Relaxed point defects in CdSnSb2 (I-42d)

Each is one defect in a periodic cell, named by the atoms that it adds and removes. Nearby atoms may have rearranged, and its site needn't be the most stable one. Unless it was free, the lattice is the bulk crystal's, which may come from another functional.

One interstitial Al atom (AlCd24Sb48Sn24, charge +1), relaxed in r2SCAN+rVV10:
97
Lattice="-9.7959 -9.7959 -6.4522 9.7959 -9.7959 -6.4522 6.5306 -6.5306 12.9044" pbc="T T T"
Sb 1.611 -17.965 -11.306
Cd -0.001 -16.34 -9.686
Sb -1.63 -17.944 -8.067
Sb 1.626 -14.695 -8.088
Sn -0.005 -13.062 -6.458
Sn 6.528 -12.97 -6.476
Cd -3.273 -9.811 -6.463
Cd 3.207 -16.309 -6.442
Sb -1.643 -14.703 -4.854
Sb -4.898 -11.436 -4.858
Sb 1.653 -11.425 -4.867
Sb -1.624 -8.186 -4.877
Sb 4.863 -21.256 -4.835
Sb 1.64 -17.971 -4.839
Sb 4.899 -14.659 -4.792
Sb 8.191 -11.398 -4.835
Sb 4.881 -8.155 -4.846
Cd -3.279 -13.076 -3.264
Cd -3.262 -6.528 -3.341
Cd 3.256 -19.604 -3.237
Sn -0.002 -16.328 -3.228
Cd 9.77 -13.073 -3.238
Cd 3.208 -13.01 -3.165
Sn -6.584 -9.852 -3.247
Sn 0.008 -9.804 -3.237
Sn 6.528 -9.777 -3.226
Cd 3.263 -6.522 -3.237
Sn 6.524 -16.337 -3.092
Sb -1.602 -11.495 -1.656
Sb 1.638 -21.219 -1.623
Sb 4.86 -18.014 -1.572
Sb -4.895 -14.675 -1.632
Sb 1.632 -14.701 -1.603
Sb 8.179 -14.663 -1.565
Sb 11.398 -11.485 -1.609
Sb 4.917 -11.439 -1.611
Sb 1.647 -8.168 -1.632
Sb -4.879 -8.15 -1.631
Sb -1.637 -4.914 -1.635
Sb 4.902 -4.926 -1.621
Sn 3.267 -22.854 -0.002
Cd 0.011 -19.595 -0.014
Cd 6.53 -19.607 0.025
Sn -3.262 -16.318 -0.019
Sn 3.257 -16.332 0.028
Sn 9.806 -16.333 0.02
Cd 0.006 -13.084 0.01
Cd 6.525 -13.05 0.031
Sn -3.261 -9.9 -0.023
Sn 3.275 -9.798 0.001
Sn 9.793 -9.803 -0.009
Al -3.259 -6.532 0.007
Cd 0.07 -6.547 0.012
Cd 6.529 -6.538 -0.006
Sn 3.269 -3.268 -0.024
Sb 4.907 -21.234 1.619
Sb 1.609 -17.969 1.617
Sb 8.138 -17.954 1.61
Sb -1.624 -14.702 1.611
Sb 4.908 -14.693 1.619
Sb 11.439 -14.686 1.61
Sb 1.624 -11.436 1.597
Sb 8.152 -11.415 1.62
Sb -1.631 -8.206 1.65
Sb 4.913 -8.159 1.609
Sb 1.626 -4.878 1.617
Sn 3.262 -19.598 3.228
Sn 9.791 -19.582 3.215
Cd 0.022 -16.307 3.22
Cd 6.524 -16.327 3.228
Cd 13.077 -16.304 3.203
Sn -3.266 -13.076 3.225
Sn 3.271 -13.05 3.23
Sn 9.794 -13.059 3.225
Cd 6.532 -9.786 3.227
Sn 3.272 -6.524 3.219
Cd 0.058 -9.854 3.29
Sb -1.603 -17.911 4.835
Sb 4.895 -17.949 4.832
Sb 11.405 -17.899 4.795
Sb 1.648 -14.695 4.838
Sb 8.157 -14.702 4.828
Sb 14.691 -14.704 4.838
Sb -1.654 -11.42 4.842
Sb 4.901 -11.402 4.832
Sb 1.643 -8.159 4.84
Sb 8.17 -8.178 4.836
Cd -3.261 -16.32 6.433
Cd 9.792 -16.301 6.445
Sn -0.007 -13.069 6.44
Sn 6.537 -13.047 6.439
Cd 3.282 -9.78 6.441
Cd 3.26 -3.287 6.433
Sb 1.626 -11.403 8.029
Sb 8.186 -11.421 8.049
Sb 4.892 -8.139 8.045
Sn 6.579 -9.735 9.649

One interstitial Al atom (AlCd24Sb48Sn24, charge +2, atomic moments summing to 0.5 μB), relaxed in r2SCAN+rVV10:
97
Lattice="-9.7959 -9.7959 -6.4522 9.7959 -9.7959 -6.4522 6.5306 -6.5306 12.9044" pbc="T T T"
Sb 1.604 -17.926 -11.317
Cd -0.01 -16.332 -9.667
Sb -1.634 -17.94 -8.054
Sb 1.629 -14.693 -8.078
Cd 3.172 -16.356 -6.453
Sn 6.555 -12.914 -6.462
Cd -3.268 -9.796 -6.453
Sn -0.011 -13.068 -6.447
Sb 4.951 -14.7 -4.852
Sb -4.888 -11.441 -4.863
Sb 1.646 -11.427 -4.865
Sb 4.84 -21.291 -4.799
Sb 1.628 -17.989 -4.813
Sb -1.651 -14.707 -4.847
Sb 8.214 -11.379 -4.799
Sb -1.638 -8.177 -4.837
Sb 4.877 -8.155 -4.835
Cd -3.289 -13.091 -3.252
Sn -6.609 -9.852 -3.3
Cd -3.271 -6.532 -3.276
Cd 3.247 -19.616 -3.213
Sn -0.015 -16.333 -3.221
Cd 9.788 -13.066 -3.212
Cd 3.211 -13.039 -3.199
Sn 0 -9.814 -3.224
Sn 6.524 -9.77 -3.213
Cd 3.261 -6.528 -3.216
Sn 6.523 -16.34 -3.067
Sb 4.857 -18.02 -1.559
Sb 1.645 -14.717 -1.618
Sb 8.183 -14.658 -1.556
Sb -1.606 -11.512 -1.647
Sb 4.916 -11.458 -1.63
Sb 11.422 -11.458 -1.593
Sb -4.904 -8.214 -1.607
Sb 1.634 -8.176 -1.623
Sb -1.623 -4.86 -1.608
Sb 4.901 -4.925 -1.614
Cd 0.005 -19.588 -0.005
Cd 6.534 -19.615 0.035
Sn -3.261 -16.324 -0.012
Sn 3.252 -16.337 0.04
Sn 9.8 -16.34 0.031
Cd 0.023 -13.099 0.002
Cd 6.512 -13.054 0.037
Sn -3.296 -9.964 -0.01
Sn 3.272 -9.815 -0.006
Sn 9.783 -9.802 0.001
Al -3.261 -6.54 -0.04
Cd 0.088 -6.516 0.007
Cd 6.521 -6.538 0.004
Sn 3.264 -3.282 -0.016
Sb 4.903 -21.231 1.63
Sb 1.603 -17.971 1.629
Sb 8.132 -17.958 1.623
Sb -1.614 -14.709 1.606
Sb 4.899 -14.695 1.627
Sb 11.43 -14.692 1.624
Sb 1.62 -11.443 1.591
Sb 8.145 -11.425 1.624
Sb -1.693 -8.178 1.603
Sb 4.909 -8.176 1.602
Sb 1.631 -4.878 1.645
Sn 3.26 -19.592 3.24
Sn 9.792 -19.584 3.224
Cd 0.006 -16.32 3.23
Cd 6.516 -16.326 3.238
Cd 13.077 -16.306 3.215
Sn -3.254 -13.095 3.236
Sn 3.258 -13.056 3.236
Sn 9.783 -13.064 3.237
Cd 6.522 -9.795 3.23
Sn 3.274 -6.546 3.224
Cd 0.055 -9.836 3.255
Sb -1.625 -17.936 4.845
Sb 4.895 -17.949 4.846
Sb 11.396 -17.892 4.808
Sb 1.637 -14.706 4.842
Sb 8.143 -14.703 4.841
Sb -1.653 -11.405 4.826
Sb 4.888 -11.409 4.834
Sb 11.421 -11.431 4.849
Sb 1.625 -8.165 4.84
Sb 8.159 -8.188 4.839
Sb 4.895 -4.895 4.827
Sb 14.692 -14.712 4.851
Cd -3.255 -16.316 6.441
Sn 6.513 -13.054 6.449
Sn 0.009 -13.048 6.431
Cd 3.264 -9.797 6.44
Cd 3.255 -3.309 6.44
Cd 9.782 -16.293 6.459
Sn 13.063 -13.062 6.463
Sb 8.191 -11.444 8.044
Sb 4.871 -8.146 8.039
Sb 1.636 -11.414 8.059
Sn 6.595 -9.734 9.603

One interstitial F atom (Cd24FSb48Sn24, charge -1), relaxed in r2SCAN+rVV10:
97
Lattice="-9.7959 -9.7959 -6.4522 9.7959 -9.7959 -6.4522 6.5306 -6.5306 12.9044" pbc="T T T"
Sb 1.626 -17.955 -11.3
Cd -0.01 -16.31 -9.709
Sb -1.623 -17.933 -8.072
Sb -4.885 -14.701 -8.088
Sb 1.628 -14.69 -8.108
Sn 0.006 -19.595 -6.459
Cd 3.214 -16.351 -6.498
Cd -3.259 -16.318 -6.457
Sn 0.015 -13.053 -6.459
Sn 6.644 -13.229 -6.299
Sb 4.733 -14.681 -4.855
Sb -4.882 -11.42 -4.853
Sb 1.654 -11.394 -4.863
Sb -1.641 -8.163 -4.859
Sb 4.881 -8.151 -4.86
Sb 4.868 -21.218 -4.837
Sb 1.65 -17.979 -4.838
Sb -1.638 -14.685 -4.846
F 7.891 -14.723 -4.844
Sb 8.197 -11.385 -4.829
Sn 6.697 -16.102 -3.444
Cd -3.266 -6.531 -3.255
Cd 3.333 -19.528 -3.187
Sn 0.016 -16.319 -3.231
Cd -3.267 -13.059 -3.234
Cd 9.773 -13.06 -3.234
Cd 3.216 -13.024 -3.198
Sn -6.526 -9.792 -3.223
Sn 0.015 -9.774 -3.231
Sn 6.537 -9.768 -3.239
Cd 3.268 -6.536 -3.232
Sb 5.034 -17.838 -1.74
Sb -1.603 -4.935 -1.668
Sb 4.904 -24.492 -1.628
Sb 1.669 -21.195 -1.637
Sb -1.618 -17.963 -1.614
Sb -4.888 -14.677 -1.606
Sb 1.628 -14.686 -1.583
Sb 8.2 -14.646 -1.553
Sb -1.625 -11.437 -1.634
Sb 4.916 -11.433 -1.623
Sb 11.439 -11.445 -1.621
Sb -4.885 -8.145 -1.626
Sb 1.631 -8.129 -1.602
Cd 6.501 -19.519 -0.059
Sn 3.332 -16.368 -0.06
Sn 3.278 -22.846 -0.006
Cd 0.034 -19.586 -0.013
Sn -3.253 -16.322 0.006
Sn 9.803 -16.324 0.027
Cd 13.061 -13.06 0.007
Cd -0.003 -13.049 0.007
Cd 6.529 -13.049 0.021
Sn -3.273 -9.816 -0.007
Sn 3.272 -9.788 -0.014
Cd -0.034 -6.501 0.035
Sn 3.277 -3.279 -0.001
Sb 4.931 -21.196 1.573
Sb 8.166 -17.981 1.611
Sb 1.647 -17.938 1.587
Sb -1.613 -14.687 1.621
Sb 4.911 -14.708 1.601
Sb 11.473 -14.709 1.627
Sb 1.635 -11.424 1.615
Sb 8.162 -11.425 1.619
Sb -1.597 -8.227 1.581
Sb 4.921 -8.164 1.608
Sb 1.628 -4.888 1.62
Sn 3.28 -19.585 3.201
Cd 0.014 -16.335 3.218
Cd 6.561 -16.321 3.213
Sn 3.284 -13.068 3.221
Sn 9.825 -13.057 3.223
Sn -3.266 -13.043 3.221
Cd 0.01 -9.808 3.24
Cd 6.542 -9.792 3.23
Sn 3.28 -6.52 3.226
Sn 9.846 -19.545 3.262
Cd 13.052 -16.36 3.266
Sb -1.626 -17.957 4.833
Sb 4.912 -17.942 4.818
Sb 1.633 -14.699 4.833
Sb 8.205 -14.715 4.836
Sb -1.644 -11.406 4.848
Sb 4.913 -11.421 4.839
Sb 1.643 -8.168 4.843
Sb 11.545 -18.039 4.913
Cd 9.87 -16.368 6.403
Cd -3.256 -16.313 6.435
Cd 3.273 -16.328 6.435
Sn 6.557 -13.072 6.445
Sn 0 -13.047 6.448
Cd 3.278 -9.799 6.458
Sb 8.201 -11.421 8.044
Sb 1.636 -11.417 8.064
Sb 4.89 -8.149 8.064
Sn 6.536 -9.8 9.657

One interstitial F atom (Cd24FSb48Sn24, charge +1), relaxed in r2SCAN+rVV10:
97
Lattice="-9.7959 -9.7959 -6.4522 9.7959 -9.7959 -6.4522 6.5306 -6.5306 12.9044" pbc="T T T"
Sb 1.956 -17.627 -10.984
Cd -0.203 -16.277 -9.651
Sb 1.651 -14.737 -8.133
Cd 3.238 -16.348 -6.455
Sn -0.005 -13.103 -6.492
Sn 6.495 -13.109 -6.46
F -8.378 -9.257 -5.83
Sb -1.663 -14.692 -4.858
Sb 1.628 -11.458 -4.875
Sb -4.897 -11.411 -4.901
Sb -1.643 -8.166 -4.855
Sb 4.896 -21.217 -4.835
Sb 1.626 -17.962 -4.84
Sb 4.848 -14.72 -4.848
Sb 8.098 -11.51 -4.784
Sb 4.842 -8.157 -4.843
Cd -3.293 -13.045 -3.263
Sn -0.002 -9.814 -3.253
Cd 3.26 -19.591 -3.234
Sn -0.022 -16.324 -3.237
Sn 6.523 -16.325 -3.237
Cd 3.246 -13.061 -3.239
Cd 9.831 -13.089 -3.224
Sn 6.477 -9.798 -3.234
Cd -3.242 -6.54 -3.229
Cd 3.24 -6.517 -3.22
Sn -6.381 -9.83 -3.099
Sb 4.889 -17.969 -1.63
Sb -4.9 -14.664 -1.633
Sb 1.628 -14.693 -1.636
Sb 8.148 -14.668 -1.631
Sb -1.642 -11.448 -1.644
Sb 4.866 -11.444 -1.618
Sb 11.429 -11.432 -1.611
Sb 1.62 -8.165 -1.637
Sb 8.106 -8.184 -1.591
Sb -1.627 -4.912 -1.627
Sb 4.865 -4.892 -1.614
Sb -4.812 -8.129 -1.534
Cd 6.531 -19.565 -0.017
Sn -3.263 -16.305 -0.022
Sn 3.251 -16.332 -0.013
Sn 9.782 -16.318 -0.027
Cd -6.515 -13.055 -0.002
Cd 6.514 -13.059 -0.019
Cd 0.007 -13.049 -0.048
Sn -3.205 -9.812 0.045
Sn 3.248 -9.79 -0.005
Sn 9.788 -9.801 0.007
Cd 0.002 -6.545 -0.026
Cd 6.49 -6.515 0.001
Sn 3.21 -3.246 -0.017
Sb 4.854 -21.176 1.561
Sb 8.153 -17.954 1.593
Sb 1.592 -17.942 1.608
Sb -1.608 -14.674 1.572
Sb 4.897 -14.695 1.586
Sb 11.429 -14.687 1.579
Sb 1.603 -11.43 1.591
Sb 8.133 -11.437 1.598
Sb 4.897 -8.168 1.604
Sb -1.589 -8.148 1.633
Sb 1.614 -4.913 1.593
Sn 3.228 -19.577 3.224
Sn 9.815 -19.563 3.208
Cd -0.035 -16.304 3.214
Cd 6.511 -16.334 3.191
Cd 13.024 -16.333 3.188
Sn -3.235 -13.054 3.206
Sn 3.253 -13.064 3.196
Sn 9.786 -13.065 3.207
Cd 0.024 -9.799 3.228
Cd 6.516 -9.804 3.21
Sn 3.27 -6.522 3.217
Sb 4.904 -17.966 4.813
Sb 1.641 -14.724 4.82
Sb 8.157 -14.731 4.797
Sb 14.608 -14.617 4.77
Sb -1.632 -11.395 4.834
Sb 4.889 -11.432 4.81
Sb 11.391 -11.391 4.814
Sb 1.637 -8.158 4.824
Sb 8.14 -8.173 4.817
Sb 11.429 -17.937 4.852
Cd 15.86 -16.676 6.08
Cd 3.303 -16.325 6.427
Cd 9.765 -16.333 6.444
Sn 6.522 -13.093 6.404
Sn 0.153 -12.921 6.4
Cd 9.773 -9.772 6.44
Cd 3.331 -9.726 6.399
Sn 12.991 -13.035 6.45
Sb 8.176 -11.469 8
Sb 1.752 -11.338 8.079
Sb 4.906 -8.134 8.057
Sn 6.524 -9.859 9.597
Sb 8.12 -8.197 11.192

One interstitial Cu atom (Cd24CuSb48Sn24, charge +1), relaxed in r2SCAN+rVV10:
97
Lattice="-9.7959 -9.7959 -6.4522 9.7959 -9.7959 -6.4522 6.5306 -6.5306 12.9044" pbc="T T T"
Sb 1.612 -17.941 -11.295
Cd -0.005 -16.326 -9.666
Sb -1.633 -17.942 -8.057
Sb 1.626 -14.705 -8.057
Cd 3.231 -16.346 -6.451
Sn -6.526 -13.062 -6.455
Sn 6.54 -12.976 -6.466
Cd -3.277 -9.796 -6.451
Sn -0.013 -13.063 -6.449
Cd 3.243 -9.78 -6.439
Cu 7.229 -15.694 -5.74
Sb 4.914 -14.724 -4.853
Sb 4.858 -21.246 -4.833
Sb 1.627 -17.966 -4.83
Sb -1.656 -14.697 -4.841
Sb -4.892 -11.429 -4.841
Sb 1.639 -11.435 -4.845
Sb 8.194 -11.408 -4.815
Sb -1.651 -8.174 -4.84
Sb 4.873 -8.164 -4.831
Cd -3.322 -6.579 -3.253
Cd 3.23 -19.616 -3.232
Sn -0.016 -16.329 -3.221
Cd -3.28 -13.07 -3.232
Cd 9.795 -13.07 -3.219
Cd 3.264 -13.038 -3.207
Sn -6.555 -9.806 -3.238
Sn -0.016 -9.813 -3.223
Sn 6.528 -9.779 -3.214
Cd 3.257 -6.527 -3.218
Sn 6.52 -16.354 -3.094
Sb -1.693 -4.89 -1.675
Sb 4.841 -18.021 -1.573
Sb 1.64 -14.692 -1.631
Sb 8.17 -14.663 -1.575
Sb -1.647 -11.456 -1.616
Sb 4.903 -11.428 -1.606
Sb 11.42 -11.446 -1.608
Sb -4.934 -8.168 -1.611
Sb 1.608 -8.154 -1.624
Sb 4.895 -4.916 -1.612
Cd 6.529 -26.104 0.007
Cd 6.53 -19.61 0.025
Sn 3.243 -16.327 0.024
Sn 9.792 -16.327 0.029
Cd -0.002 -13.077 -0.018
Cd 6.514 -13.05 0.028
Sn -3.309 -9.83 -0.012
Sn 3.248 -9.79 0.005
Sn 9.786 -9.802 0.005
Cd 0.019 -6.513 -0.026
Cd 6.524 -6.533 0.003
Sb 4.898 -21.231 1.625
Sb 1.597 -17.963 1.624
Sb 8.134 -17.958 1.622
Sb -1.629 -14.695 1.599
Sb 4.899 -14.697 1.621
Sb 11.435 -14.689 1.625
Sb 1.611 -11.444 1.593
Sb 8.144 -11.424 1.626
Sb -1.662 -8.199 1.637
Sb 4.903 -8.165 1.609
Sb 1.612 -4.888 1.608
Sn 3.254 -19.589 3.233
Sn 9.78 -19.605 3.222
Cd -0.01 -16.312 3.223
Cd 6.515 -16.327 3.238
Cd 13.06 -16.322 3.23
Sn -3.272 -13.069 3.224
Sn 3.254 -13.06 3.232
Sn 9.784 -13.062 3.24
Cd 6.519 -9.793 3.231
Sn 3.262 -6.525 3.218
Cd 0.069 -9.815 3.264
Sb 4.885 -17.946 4.844
Sb 11.381 -17.923 4.819
Sb 1.624 -14.704 4.841
Sb 8.144 -14.703 4.844
Sb 14.687 -14.708 4.845
Sb -1.65 -11.403 4.821
Sb 4.884 -11.411 4.835
Sb 8.152 -8.177 4.843
Sb 4.889 -4.888 4.832
Sb -1.626 -17.925 4.859
Sb 11.414 -11.424 4.853
Sb 1.642 -8.152 4.856
Sn -0.011 -13.05 6.44
Cd 3.253 -3.283 6.446
Sn 6.508 -13.056 6.454
Sn 13.053 -13.065 6.463
Cd 3.263 -9.798 6.455
Cd 9.785 -9.793 6.454
Sn 6.514 -6.535 6.453
Sb 1.635 -11.425 8.054
Sb 8.174 -11.438 8.057
Sb 4.876 -8.17 8.076
Sn 6.581 -9.767 9.674

One interstitial Zn atom (Cd24Sb48Sn24Zn, charge +2), relaxed in r2SCAN+rVV10:
97
Lattice="-9.7959 -9.7959 -6.4522 9.7959 -9.7959 -6.4522 6.5306 -6.5306 12.9044" pbc="T T T"
Sb 1.644 -17.956 -11.307
Cd -0.002 -16.335 -9.712
Sb 1.68 -21.207 -8.072
Sb -1.613 -17.955 -8.07
Sb -4.843 -14.732 -8.104
Sb 1.621 -14.72 -8.092
Cd -3.248 -16.335 -6.452
Cd 3.218 -16.333 -6.459
Sn -6.445 -13.057 -6.503
Sn 0.002 -13.083 -6.462
Sn 6.302 -12.989 -6.523
Cd 3.212 -9.773 -6.432
Sb 8.105 -11.429 -4.951
Sb 4.935 -8.229 -4.852
Sb 4.897 -21.248 -4.824
Sb 1.647 -17.99 -4.844
Sb -1.623 -14.722 -4.844
Sb 4.84 -14.712 -4.839
Sb 1.645 -11.458 -4.849
Sb -4.839 -11.444 -4.839
Sb -1.612 -8.172 -4.848
Sn -6.5 -9.793 -3.266
Cd 3.332 -6.542 -3.272
Cd 3.265 -19.613 -3.23
Sn 0.007 -16.361 -3.224
Sn 6.537 -16.319 -3.246
Cd -3.241 -13.107 -3.236
Cd 3.233 -13.083 -3.211
Cd 9.912 -13.073 -3.175
Sn -0.005 -9.842 -3.237
Cd -3.304 -6.68 -3.221
Sn 6.517 -9.827 -3.139
Sb 4.896 -17.966 -1.651
Sb 8.184 -14.675 -1.652
Sb 1.704 -8.205 -1.7
Sb 1.638 -21.22 -1.602
Sb -4.877 -14.69 -1.593
Sb 1.624 -14.711 -1.61
Sb -1.621 -11.483 -1.613
Sb 4.879 -11.494 -1.582
Sb -4.923 -8.193 -1.558
Sb -1.66 -4.842 -1.58
Cd 6.519 -19.6 -0.058
Sn -3.236 -16.342 0.009
Sn 3.276 -16.339 -0.005
Sn 9.787 -16.318 0.005
Cd 0.007 -13.097 0.008
Cd 6.553 -13.086 0.007
Sn -3.255 -9.85 -0.002
Sn 3.257 -9.825 0.021
Sn 9.79 -9.813 0.003
Cd 0.093 -6.745 -0.002
Zn -0.54 -4.024 0.699
Sb 4.93 -21.225 1.583
Sb 1.637 -17.973 1.608
Sb 8.107 -17.96 1.567
Sb -1.604 -14.716 1.627
Sb 4.931 -14.722 1.604
Sb 11.435 -14.685 1.605
Sb 1.618 -11.464 1.616
Sb 8.151 -11.445 1.609
Sb -1.636 -8.203 1.623
Sb 4.925 -8.181 1.596
Sb 1.803 -4.993 1.589
Sn 3.305 -19.589 3.21
Sn 9.743 -19.598 3.177
Cd 0.036 -16.334 3.221
Cd 6.54 -16.34 3.236
Cd 13.092 -16.308 3.188
Sn -3.245 -13.085 3.237
Sn 3.292 -13.085 3.216
Sn 9.805 -13.056 3.233
Cd -0.001 -9.845 3.214
Cd 6.542 -9.814 3.23
Sn 3.332 -6.671 3.362
Sb 11.316 -17.851 4.724
Sb -1.605 -17.96 4.841
Sb 4.913 -17.951 4.845
Sb 1.66 -14.72 4.833
Sb 8.159 -14.693 4.831
Sb 14.696 -14.715 4.838
Sb -1.614 -11.439 4.847
Sb 4.891 -11.414 4.825
Sb 8.167 -8.199 4.839
Sb 1.587 -8.242 4.888
Cd -3.225 -16.305 6.421
Cd 3.286 -16.328 6.447
Sn 6.534 -13.045 6.438
Sn 0.048 -13.068 6.454
Sn 13.071 -13.072 6.457
Cd 3.274 -9.838 6.475
Cd 9.802 -9.801 6.461
Cd 3.276 -3.28 6.46
Sb 8.193 -11.45 8.062
Sb 1.676 -11.445 8.116
Sb 4.894 -8.175 8.052
Sn 6.571 -9.78 9.656

One interstitial Zn atom (Cd24Sb48Sn24Zn), relaxed in r2SCAN+rVV10:
97
Lattice="-9.7959 -9.7959 -6.4522 9.7959 -9.7959 -6.4522 6.5306 -6.5306 12.9044" pbc="T T T"
Sb 1.63 -17.991 -11.282
Cd 0.022 -16.354 -9.683
Sb -1.627 -17.946 -8.064
Sb 1.645 -14.697 -8.088
Sn -6.523 -13.052 -6.484
Sn 0.006 -13.065 -6.462
Sn 6.518 -13.021 -6.464
Cd -3.282 -9.815 -6.451
Cd 3.244 -16.288 -6.426
Zn 6.523 -16.306 -6.43
Sb 4.866 -21.246 -4.858
Sb 1.647 -17.961 -4.855
Sb -1.637 -14.698 -4.854
Sb 1.657 -11.423 -4.864
Sb 8.183 -11.399 -4.862
Sb -1.621 -8.183 -4.881
Sb 4.877 -14.64 -4.759
Sb -4.914 -11.427 -4.848
Sb 4.881 -8.155 -4.846
Cd -3.26 -6.527 -3.351
Cd 3.26 -19.6 -3.252
Cd -3.273 -13.053 -3.28
Cd 9.732 -13.088 -3.257
Cd 3.245 -6.518 -3.254
Sn 0.008 -16.324 -3.233
Sn -6.548 -9.836 -3.178
Sn 0.006 -9.804 -3.24
Sn 6.535 -9.781 -3.232
Sn 6.511 -16.347 -3.132
Cd 3.201 -12.993 -3.14
Sb 1.64 -21.214 -1.629
Sb -1.618 -17.959 -1.614
Sb 4.861 -18.012 -1.579
Sb -4.892 -14.656 -1.643
Sb 1.622 -14.693 -1.589
Sb 8.153 -14.679 -1.577
Sb -1.615 -11.475 -1.649
Sb 11.372 -11.509 -1.624
Sb 4.918 -11.427 -1.598
Sb 1.641 -8.164 -1.635
Sb -4.853 -8.105 -1.611
Sb -1.661 -4.947 -1.629
Sb 4.897 -4.933 -1.627
Sn 3.267 -22.85 -0.001
Cd 0.012 -19.599 -0.014
Cd 6.524 -19.602 0.029
Sn -3.26 -16.3 -0.023
Sn 3.262 -16.331 0.023
Sn 9.798 -16.33 0.011
Cd -0.012 -13.069 0.014
Cd 6.531 -13.05 0.034
Sn -3.252 -9.849 -0.015
Sn 3.276 -9.782 0.008
Sn 9.798 -9.813 -0.01
Cd 0.036 -6.554 0.004
Cd 6.531 -6.536 -0.005
Sb 4.917 -21.242 1.63
Sb 1.615 -17.967 1.617
Sb 8.137 -17.949 1.613
Sb -1.622 -14.694 1.621
Sb 4.908 -14.692 1.623
Sb 11.436 -14.694 1.612
Sb 1.616 -11.421 1.601
Sb 8.147 -11.408 1.629
Sb 4.906 -8.142 1.62
Sb 1.61 -4.871 1.59
Sb -1.62 -8.204 1.658
Sn 3.265 -19.603 3.228
Sn 9.799 -19.574 3.213
Cd 0.054 -16.282 3.229
Cd 6.521 -16.326 3.237
Cd 13.077 -16.313 3.204
Sn -3.275 -13.061 3.222
Sn 9.794 -13.059 3.223
Sn 3.276 -13.032 3.224
Cd 6.531 -9.771 3.237
Sn 3.257 -6.5 3.214
Cd 0.047 -9.845 3.302
Sb 4.891 -17.952 4.84
Sb -1.586 -17.897 4.819
Sb 11.421 -17.916 4.805
Sb 8.16 -14.7 4.835
Sb 14.691 -14.702 4.838
Sb 4.906 -11.394 4.839
Sb 1.651 -8.153 4.843
Sb 1.663 -14.665 4.854
Sb -1.654 -11.421 4.853
Cd -3.244 -16.316 6.429
Cd 9.805 -16.309 6.435
Sn 6.545 -13.042 6.445
Cd 3.244 -3.286 6.427
Sn -0.018 -13.068 6.461
Cd 3.299 -9.757 6.452
Sb 1.631 -11.392 8.023
Sb 8.17 -11.396 8.057
Sb 4.916 -8.128 8.053
Sn 6.547 -9.747 9.698

One interstitial Zn atom (Cd24Sb48Sn24Zn, charge +1, atomic moments summing to 0.5 μB), relaxed in r2SCAN+rVV10:
97
Lattice="-9.7959 -9.7959 -6.4522 9.7959 -9.7959 -6.4522 6.5306 -6.5306 12.9044" pbc="T T T"
Sb 1.611 -17.946 -11.305
Cd 0.003 -16.333 -9.665
Sb -1.628 -17.944 -8.055
Sb 1.643 -14.702 -8.068
Sn 6.555 -12.963 -6.461
Cd 3.23 -16.346 -6.447
Sn 0 -13.07 -6.448
Cd -3.266 -9.799 -6.449
Sb -4.892 -11.441 -4.858
Sb 1.65 -11.426 -4.858
Sb 4.856 -21.27 -4.816
Sb 1.644 -17.975 -4.825
Sb -1.645 -14.705 -4.844
Sb 4.935 -14.686 -4.832
Sb 8.205 -11.391 -4.815
Sb -1.64 -8.171 -4.835
Sb 4.882 -8.158 -4.834
Sn -6.581 -9.843 -3.265
Cd -3.272 -6.529 -3.258
Cd 3.258 -19.608 -3.219
Sn -0.002 -16.332 -3.221
Cd -3.278 -13.078 -3.249
Cd 9.783 -13.069 -3.217
Cd 3.227 -13.041 -3.2
Sn 0.002 -9.808 -3.225
Sn 6.531 -9.778 -3.216
Cd 3.258 -6.53 -3.221
Sn 6.528 -16.336 -3.104
Sb 1.635 -21.223 -1.608
Sb 4.869 -18.007 -1.57
Sb -4.896 -14.683 -1.625
Sb 1.642 -14.704 -1.609
Sb 8.178 -14.665 -1.563
Sb -1.609 -11.492 -1.639
Sb 4.913 -11.451 -1.621
Sb 11.418 -11.468 -1.6
Sb -4.9 -8.196 -1.619
Sb 1.631 -8.167 -1.618
Sb -1.623 -4.88 -1.62
Sb 4.901 -4.927 -1.616
Sn 3.27 -22.858 0.011
Cd 0.007 -19.595 -0.003
Cd 6.534 -19.608 0.028
Sn -3.26 -16.32 -0.01
Sn 3.258 -16.336 0.032
Sn 9.802 -16.336 0.026
Cd 0.015 -13.087 0.005
Cd 6.521 -13.052 0.033
Sn -3.283 -9.908 -0.01
Sn 3.271 -9.806 -0.002
Sn 9.797 -9.802 0.001
Zn -3.265 -6.535 -0.009
Cd 0.049 -6.523 0.007
Cd 6.527 -6.538 0.004
Sn 3.266 -3.278 -0.015
Sb 4.912 -21.233 1.629
Sb 1.609 -17.97 1.627
Sb 8.139 -17.957 1.622
Sb -1.616 -14.703 1.613
Sb 4.905 -14.695 1.626
Sb 11.435 -14.692 1.622
Sb 1.621 -11.437 1.6
Sb 8.153 -11.42 1.625
Sb -1.667 -8.18 1.614
Sb 4.91 -8.169 1.611
Sb 1.623 -4.884 1.631
Sn 3.265 -19.595 3.238
Sn 9.796 -19.585 3.227
Cd 0.011 -16.318 3.232
Cd 6.521 -16.327 3.238
Cd 13.072 -16.312 3.218
Sn -3.26 -13.082 3.236
Sn 3.264 -13.055 3.236
Sn 9.79 -13.062 3.237
Cd 6.529 -9.792 3.233
Sn 3.27 -6.535 3.227
Cd 0.038 -9.826 3.253
Sb 4.899 -17.951 4.848
Sb -1.618 -17.933 4.841
Sb 11.408 -17.908 4.817
Sb 1.64 -14.702 4.845
Sb 8.151 -14.704 4.842
Sb 14.693 -14.711 4.848
Sb -1.647 -11.41 4.835
Sb 4.895 -11.409 4.839
Sb 1.631 -8.167 4.841
Sb 8.168 -8.182 4.842
Cd -3.253 -16.319 6.442
Sn 0.004 -13.055 6.445
Cd 3.27 -9.791 6.447
Cd 3.26 -3.296 6.445
Cd 9.791 -16.303 6.456
Sn 6.523 -13.056 6.454
Sb 4.881 -8.141 8.046
Sb 1.641 -11.415 8.059
Sb 8.185 -11.433 8.053
Sn 6.57 -9.748 9.636
